Trigonal NiSb4Te7 from first principles

This crystal was built from MgSb4Te7 (P-3m1; itself a constructed crystal) by replacing Mg by Ni.

How was it computed?
We optimised the atoms and lattice with plane-wave r2SCAN+rVV10 in VASP, keeping the symmetry.

Computing times, on virtual CPUs of a shared AMD EPYC server
Method | k-points | One run
r2SCAN+rVV10 (VASP) | 8×8×1 | 11 min on 12 CPUs
One run is the wall time to compute the 12-atom cell from scratch, at fixed geometry with those k-points, plus any analysis of its bands, orbitals and charges, which differs between methods.

The properties listed below are for a state with no moment on Ni. The density of states is a broadened average over interpolated bands, and can be 20% or more from the value at the Fermi level itself.

Where are the atoms?
data_NiSb4Te7
_symmetry_space_group_name_H-M 'P-3m1'
_symmetry_Int_Tables_number 164
_cell_length_a 4.169
_cell_length_b 4.169
_cell_length_c 23.874
_cell_angle_alpha 90
_cell_angle_beta 90
_cell_angle_gamma 120
loop_
_atom_site_label
_atom_site_fract_x
_atom_site_fract_y
_atom_site_fract_z
Ni1 0 0 0
Sb1 0.3333 0.6667 0.141
Sb2 0.3333 0.6667 0.415
Te1 0 0 0.5
Te2 0 0 0.2145
Te3 0.6667 0.3333 0.3412
Te4 0.6667 0.3333 0.054

What does the calculation predict?
Property | r2SCAN+rVV10
Formation energy (eV/atom) | −0.080
Volume per atom (Å³) | 29.95
Density of states within 0.4 eV of E_F (states/eV per atom) | 0.44

It has no band gap in r2SCAN+rVV10, and the states at the Fermi level are mainly Ni d and Te p. The hybrid HSE06 in the program VASP has no result, as it failed a test of convergence.